Relaxed structures from a DFT study of interstitial H near the interface of nitrided SiO2 on the polar faces of 4H-SiC

They can include metastable forms and reference structures, such as a clean host or a free molecule. Learned potentials proposed many of the starting structures, and made any amorphous part.

A periodic cell (C83H4N13O62Si122, net moment 1 μB), relaxed in r2SCAN:
284
Lattice="11.0972 0 0 -0.4268 11.089 0 -0.4669 -0.38 26.8402" pbc="T T T"
C 7.986 0.701 0.544
C 2.027 2.059 0.714
C 3.287 7.288 0.695
C 0.209 7.948 0.686
C 10.13 2.939 0.796
C 6.341 6.515 0.755
N 5.005 1.377 0.923
C 1.216 5.058 0.863
N 8.375 8.786 0.887
N 5.406 9.565 0.866
N 2.45 10.249 0.941
N 10.544 10.97 0.897
N 7.095 3.608 0.971
N 4.194 4.284 0.972
N 9.251 5.824 1.006
Si 9.729 1.135 1.308
Si 5.028 7.852 1.28
Si 1.994 8.55 1.332
Si 10.046 9.288 1.295
Si 7.104 10.007 1.254
Si 1.577 0.324 1.36
Si 6.681 1.902 1.351
Si 3.758 2.588 1.362
Si 0.764 3.332 1.425
Si 8.777 4.135 1.43
Si 5.842 4.776 1.436
Si 2.945 5.514 1.426
Si 8.049 7.076 1.404
Si 4.139 10.757 1.361
Si -0.158 6.249 1.466
C 1.578 0.378 3.249
C 9.684 1.133 3.212
C 6.71 1.856 3.242
C 4.994 7.772 3.198
C 1.993 8.496 3.229
C 10.126 9.238 3.209
C 7.13 10.028 3.184
C 4.143 10.733 3.248
C 3.713 2.591 3.258
C 0.746 3.333 3.292
C 8.832 4.088 3.298
C 5.856 4.827 3.302
C 2.883 5.563 3.294
C -0.119 6.287 3.317
C 7.981 7.056 3.278
Si 8.838 10.486 3.844
Si 6.278 0.14 3.877
Si 3.288 0.869 3.89
Si 0.3 1.604 3.883
Si 8.407 2.353 3.888
Si 5.427 3.089 3.899
Si 2.454 3.828 3.913
Si 10.548 4.56 3.921
Si 7.557 5.328 3.921
Si 4.584 6.062 3.905
Si 1.592 6.785 3.907
Si 9.691 7.538 3.904
Si 6.7 8.297 3.859
Si 3.711 9.005 3.862
Si 0.722 9.738 3.872
C 6.278 0.137 5.779
C 3.291 0.872 5.785
C 0.301 1.606 5.776
C 8.412 2.351 5.781
C 5.433 3.093 5.788
C 2.448 3.833 5.797
C 10.549 4.567 5.801
C 7.558 5.324 5.802
C 4.581 6.063 5.793
C 1.589 6.789 5.797
C 9.689 7.536 5.791
C 6.696 8.282 5.769
C 3.713 9.003 5.771
C 0.728 9.735 5.771
C 8.837 10.479 5.752
Si 1.582 0.37 6.395
Si 9.69 1.11 6.389
Si 6.708 1.859 6.414
Si 3.728 2.599 6.41
Si 0.737 3.334 6.407
Si 8.834 4.083 6.405
Si 5.853 4.823 6.42
Si 2.877 5.562 6.415
Si -0.127 6.302 6.408
Si 7.98 7.05 6.417
Si 4.996 7.784 6.416
Si 2.009 8.512 6.418
Si 10.118 9.257 6.407
Si 7.13 9.998 6.404
Si 4.144 10.729 6.407
C 1.586 0.365 8.276
C 9.688 1.107 8.269
C 6.707 1.863 8.306
C 3.733 2.603 8.291
C 0.737 3.336 8.29
C 8.828 4.089 8.279
C 5.849 4.822 8.311
C 2.879 5.562 8.295
C -0.132 6.306 8.285
C 7.982 7.046 8.311
C 4.994 7.778 8.31
C 2.008 8.511 8.317
C 10.12 9.26 8.303
C 7.129 9.995 8.3
C 4.145 10.728 8.304
Si -0.118 -0.103 8.925
Si 7.987 0.63 8.934
Si 4.999 1.367 8.939
Si 2.035 2.078 8.89
Si 10.094 2.839 8.868
Si 7.132 3.594 8.936
Si 4.145 4.327 8.949
Si 1.165 5.094 8.892
Si 9.269 5.806 8.933
Si 6.274 6.547 8.945
Si 0.293 8.021 8.945
Si 8.414 8.773 8.941
Si 5.423 9.496 8.946
Si 2.435 10.236 8.943
Si 3.29 7.279 8.957
C 10.086 2.84 10.719
C -0.125 -0.082 10.824
C 7.987 0.636 10.834
C 4.995 1.369 10.837
C 2.045 2.068 10.753
C 7.139 3.599 10.833
C 1.167 5.105 10.755
C 9.272 5.802 10.837
C 6.277 6.546 10.843
C 8.416 8.78 10.837
C 5.419 9.486 10.849
C 2.45 10.233 10.847
C 4.148 4.328 10.86
C 3.284 7.269 10.865
C 0.279 8.005 10.851
Si 0.733 3.333 11.16
Si 9.704 1.151 11.441
Si 6.7 1.876 11.447
Si 8.865 4.067 11.443
Si 7.992 7.05 11.443
Si 1.587 0.381 11.51
Si 3.704 2.599 11.468
Si 5.866 4.824 11.483
Si 2.846 5.541 11.494
Si -0.12 6.273 11.492
Si 4.988 7.753 11.498
Si 1.986 8.498 11.493
Si 10.127 9.286 11.485
Si 7.123 10.001 11.46
Si 4.15 10.73 11.468
H 0.768 9.8 12.189
C 0.734 3.331 12.886
C 9.725 1.174 13.343
C 6.684 1.887 13.317
C 7.999 7.059 13.31
C 7.109 10.013 13.35
C 3.691 2.614 13.38
C 8.901 4.053 13.364
C 5.905 4.834 13.399
C 2.827 5.502 13.435
C 4.972 7.725 13.423
C 1.981 8.471 13.397
C 10.095 9.312 13.414
C 4.136 10.715 13.363
C 1.593 0.437 13.536
C -0.127 6.255 13.451
Si 0.355 1.848 13.916
Si 8.406 2.362 13.934
Si 2.214 3.738 13.9
Si -0.375 4.388 13.91
Si 7.662 5.332 13.934
Si 3.692 8.985 13.946
Si 6.256 0.164 13.957
Si 3.339 0.895 14.025
Si 5.424 3.131 13.998
Si 9.674 7.58 13.972
Si 6.701 8.266 13.98
Si 8.799 10.559 13.96
Si 4.554 5.966 14.063
Si 1.569 6.725 14.099
Si 0.717 9.747 14.093
C 0.733 3.312 15.209
H 6.714 8.26 15.462
O 3.646 0.974 15.65
O 8.39 2.198 15.576
O 7.951 5.453 15.551
O 3.492 8.944 15.57
O 8.555 10.745 15.596
N 6.305 0.414 15.702
O 4.554 5.686 15.706
N 9.509 7.772 15.686
N 5.38 3.109 15.761
N 0.741 9.425 15.844
N 1.634 6.791 15.878
Si 7.925 0.762 16.207
Si 5.065 1.471 16.308
H 0.717 3.289 16.298
Si 2.139 8.434 16.311
Si 8.987 6.318 16.447
Si 5.012 4.5 16.741
O 10.357 5.441 16.719
Si -0.619 8.773 16.718
Si 0.612 6.253 17.194
O 6.123 5.173 17.725
O 0.031 7.681 17.744
O 7.918 0.877 17.786
O 3.913 3.935 17.837
O 8.224 6.773 17.768
O 2.602 8.408 17.838
O 9.755 9.687 17.842
O 4.917 1.526 17.925
Si 6.874 6.351 18.536
O 1.163 5.651 18.62
O 5.954 7.677 18.699
O 0.282 0.65 18.832
Si 3.998 2.595 18.762
O 2.518 1.987 18.971
Si 10.009 10.472 19.228
Si 7.621 0.389 19.289
O 6.029 10.342 19.334
Si 2.471 8.85 19.372
O 2.074 10.417 19.374
Si 1.724 0.738 19.573
O 9.004 -0.235 19.803
Si 5.537 8.838 19.752
O 7.433 5.811 19.946
Si 0.683 6.374 20.034
O 3.949 8.779 20.013
O 7.406 1.738 20.15
O 10.142 6.216 20.123
O 1.434 7.834 20.107
O 4.624 2.819 20.226
O -0.379 9.806 20.565
Si 8.804 5.522 20.759
O 8.926 3.894 20.875
O 6.234 8.444 21.149
O 1.42 0.861 21.175
Si 7.916 2.712 21.352
O 1.192 5.645 21.395
Si 5.125 2.619 21.746
Si 0.209 10.671 21.832
O 6.546 3.386 21.917
O 5.433 1.074 22.152
O 8.573 6.144 22.224
O 7.594 10.425 22.165
O 8.65 1.836 22.505
Si 6.605 9.204 22.509
O 10.526 0.044 22.777
O 3.98 3.12 22.755
O 1.262 9.9 22.797
Si 8.97 0.327 23.005
Si 1.292 5.78 22.999
O 5.304 9.808 23.249
O 2.347 6.92 23.442
Si 5.277 0.238 23.531
Si 7.727 6.611 23.497
O 7.334 8.165 23.464
O 1.827 4.372 23.557
O 6.395 5.705 23.665
O -0.101 6.129 23.731
O 3.716 0.226 23.868
Si 3.182 3.661 24.042
Si 2.035 10.355 24.156
O 8.622 0.008 24.573
O 4.589 7.317 24.693
O 6.138 0.867 24.773
O 4.199 4.679 24.782
Si 5.296 5.861 24.828
O 8.633 6.531 24.814
Si 2.991 7.522 24.788
O 2.573 9.058 24.93
O 1.503 0.128 25.123
O 2.649 2.53 25.07
Si 10.125 6.049 25.094
O -0.055 2.156 25.205
O 8.268 2.366 25.346
Si 7.599 0.864 25.511
O 9.983 4.466 25.457
Si 1.422 1.65 25.679
Si 9.733 2.909 25.818
O 2.526 6.7 26.117
O -0.287 7.144 26.117
O 6.132 5.863 26.206
H 0.793 4.684 26.613

A periodic cell (C83H4N13O62Si122, charge -1), relaxed in r2SCAN:
284
Lattice="11.0972 0 0 -0.4268 11.089 0 -0.4669 -0.38 26.8402" pbc="T T T"
C 7.982 0.703 0.54
C 2.023 2.062 0.704
C 6.342 6.515 0.742
C 3.285 7.289 0.684
C 0.206 7.95 0.679
C 10.127 2.94 0.792
N 5.404 9.565 0.846
N 5.005 1.382 0.906
C 1.214 5.061 0.856
N 8.367 8.783 0.867
N 2.446 10.252 0.921
N 10.538 10.972 0.881
N 7.095 3.61 0.962
N 4.195 4.293 0.951
N 9.249 5.824 0.996
Si 7.099 10.004 1.249
Si 9.726 1.134 1.308
Si 3.759 2.597 1.349
Si 5.03 7.85 1.265
Si 1.992 8.553 1.323
Si 10.037 9.288 1.284
Si 1.573 0.325 1.354
Si 6.677 1.906 1.35
Si 0.763 3.336 1.423
Si 8.775 4.137 1.433
Si 5.841 4.779 1.431
Si 2.944 5.518 1.422
Si 8.047 7.076 1.399
Si 4.137 10.76 1.351
Si -0.16 6.252 1.466
C 1.573 0.382 3.231
C 9.679 1.133 3.204
C 6.708 1.858 3.234
C 3.713 2.602 3.233
C 5.001 7.765 3.168
C 1.99 8.497 3.21
C 10.114 9.237 3.184
C 7.127 10.027 3.173
C 4.142 10.735 3.228
C 0.745 3.338 3.284
C 8.831 4.088 3.297
C 5.856 4.828 3.295
C 2.883 5.565 3.284
C -0.121 6.288 3.311
C 7.98 7.055 3.272
Si 3.719 8.997 3.837
Si 8.834 10.486 3.841
Si 6.275 0.14 3.875
Si 3.287 0.881 3.868
Si 0.296 1.608 3.882
Si 8.405 2.351 3.891
Si 5.423 3.089 3.895
Si 2.454 3.832 3.91
Si 10.548 4.563 3.926
Si 7.556 5.328 3.922
Si 4.583 6.064 3.9
Si 1.591 6.788 3.908
Si 9.689 7.54 3.902
Si 6.697 8.296 3.854
Si 0.709 9.737 3.85
C 3.295 0.913 5.734
C 3.744 8.972 5.71
C 0.685 9.729 5.718
C 6.267 0.134 5.761
C 0.298 1.608 5.759
C 8.409 2.35 5.785
C 5.432 3.094 5.786
C 2.447 3.841 5.795
C 10.55 4.572 5.805
C 7.557 5.324 5.803
C 4.582 6.058 5.79
C 1.591 6.803 5.783
C 9.686 7.535 5.791
C 6.699 8.279 5.766
C 8.828 10.479 5.751
Si 1.615 0.336 6.372
Si 9.698 1.109 6.388
Si 6.697 1.846 6.41
Si 3.724 2.601 6.401
Si 0.736 3.326 6.404
Si 8.835 4.082 6.406
Si 5.85 4.821 6.42
Si 2.867 5.577 6.411
Si -0.115 6.314 6.407
Si 7.98 7.05 6.416
Si 4.995 7.783 6.403
Si 2.026 8.583 6.402
Si 10.115 9.26 6.4
Si 7.115 10.005 6.399
Si 4.08 10.709 6.388
Si 2.442 10.227 8.169
C 1.53 0.416 8.261
C 9.685 1.104 8.279
C 6.704 1.866 8.31
C 3.729 2.594 8.297
C 0.736 3.34 8.296
C 8.827 4.088 8.284
C 5.846 4.822 8.315
C 2.879 5.558 8.301
C -0.137 6.31 8.293
C 7.979 7.046 8.316
C 4.986 7.782 8.314
C 1.988 8.437 8.318
C 10.127 9.262 8.313
C 7.131 9.992 8.305
C 4.216 10.748 8.3
Si -0.113 -0.099 8.943
Si 7.982 0.629 8.931
Si 5 1.358 8.948
Si 2.027 2.073 8.9
Si 10.096 2.836 8.868
Si 7.13 3.591 8.933
Si 4.139 4.32 8.947
Si 1.162 5.097 8.891
Si 9.267 5.805 8.93
Si 6.267 6.551 8.945
Si 8.417 8.776 8.94
Si 3.279 7.279 8.967
Si 0.3 8.019 8.961
Si 5.421 9.502 8.955
H 2.324 10.261 10.069
C 10.085 2.836 10.727
C 7.985 0.634 10.842
C 2.042 2.06 10.776
C 7.135 3.596 10.839
C 1.163 5.105 10.765
C 9.269 5.802 10.843
C 8.414 8.781 10.847
C -0.108 -0.096 10.867
C 4.987 1.363 10.859
C 4.143 4.325 10.869
C 6.272 6.546 10.851
C 3.277 7.274 10.891
C 0.279 8.02 10.887
C 5.407 9.485 10.871
Si 0.731 3.332 11.169
C 2.409 10.231 11.154
Si 9.705 1.145 11.447
Si 8.862 4.065 11.442
Si 7.988 7.049 11.445
Si 6.697 1.872 11.454
Si 3.701 2.597 11.481
Si 5.862 4.822 11.484
Si 2.843 5.54 11.502
Si -0.124 6.276 11.498
Si 4.983 7.753 11.511
Si 10.118 9.282 11.495
Si 7.118 10.001 11.468
Si 4.159 10.733 11.532
Si 1.56 0.42 11.597
Si 1.974 8.467 11.568
C 0.73 3.325 12.9
C 6.684 1.884 13.334
C 7.998 7.059 13.318
C 9.721 1.175 13.356
C 3.685 2.61 13.404
C 8.897 4.053 13.37
C 5.901 4.832 13.408
C 4.969 7.723 13.444
C 1.963 8.465 13.448
C 10.114 9.314 13.418
C 7.114 10.012 13.367
C 4.15 10.715 13.424
C 2.822 5.502 13.452
C -0.131 6.252 13.466
C 1.575 0.432 13.58
Si 0.345 1.851 13.947
Si 8.405 2.364 13.942
Si 2.209 3.738 13.913
Si -0.38 4.388 13.915
Si 7.659 5.332 13.937
Si 6.265 0.162 13.986
Si 5.422 3.129 14.007
Si 9.676 7.582 13.977
Si 6.701 8.265 13.992
Si 3.688 8.978 13.979
Si 8.807 10.558 13.967
Si 3.334 0.893 14.059
Si 4.551 5.964 14.071
Si 1.562 6.72 14.123
Si 0.713 9.743 14.121
C 0.721 3.322 15.224
H 6.721 8.258 15.474
O 8.399 2.205 15.589
O 7.943 5.451 15.559
O 3.495 8.929 15.608
O 8.567 10.748 15.609
N 6.319 0.419 15.733
O 3.647 0.981 15.686
O 4.552 5.686 15.718
N 9.507 7.769 15.696
N 5.387 3.11 15.776
N 1.625 6.779 15.906
N 0.735 9.421 15.873
Si 7.941 0.768 16.22
Si 5.075 1.475 16.326
H 0.702 3.307 16.314
Si 2.132 8.423 16.33
Si 8.979 6.316 16.451
Si 5.009 4.499 16.747
O 10.342 5.437 16.745
Si -0.628 8.765 16.734
Si 0.599 6.247 17.212
O 6.115 5.17 17.742
O 7.944 0.882 17.802
O 3.906 3.935 17.844
O 8.215 6.775 17.773
O 0.017 7.675 17.768
O 4.93 1.532 17.947
O 2.587 8.404 17.862
O 9.738 9.677 17.859
Si 6.868 6.351 18.541
O 1.157 5.647 18.637
O 5.949 7.678 18.704
O 0.291 0.638 18.828
Si 4 2.6 18.771
O 2.523 1.985 18.987
Si 10.008 10.469 19.234
Si 7.628 0.395 19.299
O 6.04 10.343 19.34
Si 2.471 8.848 19.392
O 2.082 10.418 19.405
Si 1.725 0.736 19.583
O 9.013 -0.221 19.824
Si 5.54 8.841 19.758
O 7.427 5.813 19.953
Si 0.678 6.374 20.046
O 3.953 8.781 20.025
O 10.135 6.223 20.131
O 1.436 7.831 20.131
O 7.403 1.743 20.157
O 4.627 2.835 20.233
O -0.377 9.801 20.569
Si 8.799 5.529 20.765
O 8.922 3.9 20.883
O 1.4 0.867 21.18
O 6.24 8.443 21.152
Si 7.916 2.714 21.361
O 1.182 5.635 21.4
Si 5.124 2.622 21.752
Si 0.204 10.668 21.837
O 6.546 3.385 21.93
O 5.43 1.074 22.147
O 8.57 6.156 22.226
O 7.583 10.432 22.168
O 8.659 1.836 22.505
Si 6.601 9.207 22.515
O 10.518 0.028 22.783
O 3.972 3.117 22.753
O 1.264 9.9 22.792
Si 8.965 0.326 23.013
Si 1.284 5.78 23.003
O 5.294 9.808 23.243
O 2.337 6.925 23.433
Si 5.273 0.24 23.529
Si 7.723 6.616 23.501
O 7.333 8.171 23.469
O 1.824 4.374 23.559
O 6.39 5.709 23.651
O -0.112 6.127 23.727
O 3.711 0.232 23.858
Si 3.177 3.659 24.043
Si 2.034 10.359 24.154
O 8.615 0.004 24.575
O 4.585 7.314 24.673
O 6.139 0.868 24.764
O 4.199 4.678 24.771
Si 5.294 5.86 24.822
O 8.627 6.529 24.814
Si 2.989 7.523 24.781
O 2.58 9.061 24.917
O 1.496 0.131 25.11
O 2.643 2.525 25.061
Si 10.119 6.046 25.097
O -0.062 2.155 25.195
O 8.266 2.363 25.338
O 9.976 4.461 25.443
Si 7.594 0.863 25.52
Si 1.414 1.65 25.679
Si 9.729 2.906 25.819
O 2.524 6.698 26.103
O -0.289 7.144 26.106
O 6.136 5.86 26.191
H 0.792 4.689 26.606

A periodic cell (C83H4N13O62Si122, charge -1), relaxed in r2SCAN:
284
Lattice="11.0972 0 0 -0.4268 11.089 0 -0.4669 -0.38 26.8402" pbc="T T T"
C 7.992 0.694 0.543
C 2.033 2.051 0.712
C 3.293 7.279 0.692
C 0.214 7.939 0.683
C 10.136 2.932 0.795
C 6.346 6.506 0.752
N 5.012 1.368 0.919
C 1.222 5.048 0.859
N 8.382 8.776 0.881
N 5.413 9.556 0.861
N 2.456 10.24 0.937
N 10.55 10.962 0.894
N 7.101 3.599 0.966
N 4.2 4.274 0.966
N 9.256 5.814 0.999
Si 9.736 1.126 1.311
Si 5.034 7.843 1.281
Si 2.001 8.541 1.332
Si 10.053 9.279 1.296
Si 7.111 9.997 1.255
Si 1.583 0.315 1.362
Si 6.687 1.895 1.353
Si 3.765 2.579 1.364
Si 0.77 3.323 1.428
Si 8.782 4.127 1.433
Si 5.848 4.767 1.436
Si 2.951 5.504 1.425
Si 8.055 7.066 1.402
Si 4.146 10.748 1.362
Si -0.152 6.239 1.463
C 1.586 0.368 3.247
C 9.692 1.125 3.211
C 6.718 1.848 3.239
C 5.002 7.762 3.193
C 2 8.485 3.224
C 10.133 9.228 3.205
C 7.138 10.019 3.179
C 4.151 10.723 3.245
C 3.72 2.58 3.256
C 0.753 3.323 3.291
C 8.838 4.079 3.296
C 5.862 4.817 3.298
C 2.89 5.551 3.288
C -0.113 6.276 3.309
C 7.987 7.047 3.272
Si 8.846 10.478 3.847
Si 6.288 0.131 3.876
Si 3.295 0.859 3.893
Si 0.309 1.593 3.89
Si 8.415 2.344 3.892
Si 5.433 3.079 3.902
Si 2.461 3.817 3.915
Si 10.554 4.55 3.924
Si 7.563 5.319 3.923
Si 4.59 6.052 3.906
Si 1.598 6.772 3.903
Si 9.697 7.526 3.903
Si 6.708 8.288 3.86
Si 3.719 8.995 3.861
Si 0.73 9.728 3.874
C 8.848 10.471 5.748
C 6.293 0.13 5.769
C 3.3 0.86 5.783
C 0.311 1.594 5.779
C 8.421 2.342 5.781
C 5.438 3.082 5.788
C 2.455 3.82 5.793
C 10.555 4.557 5.798
C 7.562 5.316 5.799
C 4.587 6.052 5.789
C 1.594 6.771 5.785
C 9.696 7.523 5.783
C 6.705 8.274 5.765
C 3.722 8.991 5.761
C 0.737 9.723 5.767
Si 1.594 0.356 6.41
Si 9.699 1.101 6.403
Si 6.717 1.85 6.42
Si 3.733 2.587 6.418
Si 0.742 3.324 6.416
Si 8.839 4.076 6.409
Si 5.858 4.813 6.425
Si 2.883 5.548 6.416
Si -0.121 6.291 6.411
Si 7.987 7.04 6.419
Si 5.004 7.774 6.416
Si 2.017 8.491 6.406
Si 10.126 9.245 6.406
Si 7.143 9.991 6.407
Si 4.162 10.719 6.399
C 1.607 0.341 8.295
C 9.704 1.098 8.275
C 6.714 1.856 8.305
C 3.733 2.588 8.294
C 0.742 3.326 8.289
C 8.831 4.085 8.275
C 5.851 4.812 8.31
C 2.885 5.545 8.29
C -0.127 6.299 8.283
C 7.989 7.038 8.308
C 5.005 7.769 8.305
C 2.018 8.479 8.287
C 10.129 9.246 8.288
C 7.147 9.99 8.296
C 4.172 10.715 8.278
Si -0.105 -0.127 8.943
Si 5.003 1.354 8.941
Si 2.032 2.064 8.913
Si 10.097 2.836 8.879
Si 7.137 3.586 8.942
Si 1.168 5.087 8.9
Si 9.274 5.799 8.939
Si 6.281 6.538 8.947
Si 0.303 8.015 8.947
Si 8.427 8.767 8.943
Si 5.445 9.487 8.944
Si 2.478 10.189 8.905
Si 7.999 0.628 8.954
Si 4.147 4.311 8.957
Si 3.301 7.259 8.953
C 10.072 2.872 10.718
C -0.155 -0.147 10.806
C 7.991 0.652 10.839
C 4.984 1.357 10.835
C 2.03 2.118 10.761
C 7.134 3.6 10.835
C 1.164 5.133 10.756
C 9.272 5.811 10.841
C 6.283 6.538 10.84
C 8.431 8.776 10.835
C 5.465 9.472 10.844
C 2.607 10.054 10.76
C 4.147 4.31 10.864
C 3.306 7.231 10.858
C 0.295 8.02 10.856
H 1.867 10.772 11.114
Si 0.707 3.371 11.191
Si 6.699 1.872 11.447
Si 7.993 7.056 11.444
Si 9.77 1.18 11.497
Si 3.689 2.586 11.48
Si 8.858 4.076 11.456
Si 5.86 4.819 11.484
Si 2.849 5.526 11.498
Si -0.118 6.292 11.498
Si 5.001 7.748 11.492
Si 2.013 8.443 11.48
Si 10.132 9.28 11.478
Si 7.154 10.015 11.457
Si 4.196 10.705 11.458
Si 1.067 0.875 11.789
C 0.723 3.442 12.918
C 6.657 1.906 13.32
C 7.992 7.079 13.311
C 7.106 10.026 13.35
C 9.652 1.198 13.385
C 3.664 2.627 13.391
C 8.884 4.078 13.383
C 5.891 4.848 13.401
C 2.824 5.529 13.439
C 4.967 7.74 13.416
C 1.965 8.506 13.37
C 10.107 9.341 13.396
C 4.127 10.725 13.352
C -0.141 6.297 13.453
C 1.564 0.449 13.612
Si 6.247 0.177 13.949
Si 0.303 1.9 13.864
Si 2.194 3.779 13.945
Si 7.646 5.355 13.936
Si 3.678 9 13.93
Si 3.316 0.899 14.023
Si 8.369 2.386 13.958
Si 5.398 3.143 13.991
Si -0.388 4.441 13.953
Si 9.671 7.616 13.965
Si 6.693 8.286 13.973
Si 8.789 10.584 13.964
Si 4.545 5.986 14.059
Si 1.559 6.755 14.082
Si 0.714 9.772 14.085
C 0.728 3.39 15.244
H 6.7 8.275 15.456
O 8.353 2.228 15.608
O 7.918 5.49 15.559
O 3.487 8.943 15.559
O 8.548 10.747 15.612
N 6.297 0.419 15.701
O 3.645 0.977 15.65
O 4.552 5.704 15.708
N 9.495 7.803 15.685
N 5.366 3.121 15.761
N 0.738 9.436 15.839
N 1.622 6.808 15.871
Si 7.917 0.77 16.204
Si 5.059 1.479 16.299
H 0.721 3.373 16.334
Si 2.132 8.445 16.299
Si 8.96 6.356 16.444
Si 5.003 4.511 16.734
O 10.318 5.473 16.742
Si -0.62 8.791 16.711
Si 0.596 6.266 17.176
O 6.112 5.178 17.731
O 0.03 7.698 17.742
O 7.907 0.868 17.79
O 3.909 3.948 17.844
O 8.196 6.816 17.768
O 2.604 8.425 17.831
O 9.765 9.705 17.847
O 4.911 1.532 17.923
Si 6.857 6.361 18.532
O 1.153 5.662 18.607
O 5.922 7.675 18.716
Si 3.996 2.602 18.754
O 0.262 0.679 18.86
O 2.514 2 18.982
Si 10.002 10.484 19.232
Si 7.612 0.385 19.287
O 6.016 10.344 19.349
Si 2.457 8.862 19.36
O 2.052 10.428 19.366
Si 1.716 0.753 19.577
O 8.991 -0.243 19.811
Si 5.515 8.843 19.761
O 7.427 5.816 19.941
Si 0.676 6.383 20.016
O 3.927 8.798 20.024
O 10.134 6.221 20.119
O 1.423 7.844 20.101
O 7.401 1.734 20.153
O 4.625 2.815 20.224
O -0.384 9.817 20.571
Si 8.798 5.524 20.748
O 8.92 3.895 20.869
O 1.427 0.866 21.185
O 6.212 8.447 21.161
Si 7.915 2.71 21.348
O 1.187 5.654 21.382
Si 5.126 2.613 21.741
Si 0.211 10.676 21.834
O 6.545 3.382 21.919
O 5.436 1.069 22.155
O 8.57 6.139 22.218
O 7.596 10.42 22.17
O 8.652 1.835 22.502
Si 6.603 9.203 22.516
O 10.528 0.047 22.783
O 3.98 3.111 22.752
O 1.262 9.901 22.799
Si 8.97 0.327 23.006
Si 1.289 5.78 22.985
O 5.312 9.81 23.268
O 2.343 6.918 23.437
Si 5.28 0.241 23.537
O 1.829 4.371 23.538
Si 7.728 6.604 23.493
O 7.336 8.158 23.463
O 6.395 5.699 23.66
O -0.102 6.123 23.724
O 3.718 0.225 23.87
Si 3.179 3.658 24.033
Si 2.037 10.353 24.155
O 8.62 0.008 24.572
O 4.589 7.312 24.68
O 6.14 0.875 24.777
O 4.195 4.677 24.773
Si 5.295 5.856 24.824
O 8.635 6.521 24.808
Si 2.992 7.517 24.784
O 2.577 9.053 24.924
O 1.506 0.124 25.122
O 2.643 2.531 25.062
Si 10.128 6.042 25.09
O -0.053 2.148 25.204
O 8.272 2.364 25.346
Si 7.601 0.863 25.517
O 9.989 4.459 25.451
Si 1.424 1.645 25.681
Si 9.738 2.903 25.821
O 2.532 6.694 26.112
O -0.284 7.138 26.11
O 6.13 5.856 26.2
H 0.8 4.672 26.609
